Relaxed crystal structures

BeMnO3 (R-3c), relaxed in r2SCAN+U:
{"group": "R-3c", "cell": {"a": 4.65, "c": 13.25}, "sites": [["Mn", "6b", 0, 0, 0], ["Be", "6a", 0, 0, 0.25], ["O", "18e", 0.3352, 0, 0.25]]}

MnTiO4 (Pmmm), relaxed in r2SCAN+U:
{"group": "Pmmm", "cell": {"a": 6.375, "b": 6.36, "c": 2.928}, "sites": [["Mn", "1a", 0, 0, 0], ["Mn", "1d", 0.5, 0, 0.5], ["Ti", "1f", 0.5, 0.5, 0], ["Ti", "1g", 0, 0.5, 0.5], ["O", "2i", 0.306, 0, 0], ["O", "2k", 0.1954, 0.5, 0], ["O", "2n", 0, 0.1894, 0.5], ["O", "2p", 0.5, 0.2992, 0.5]]}
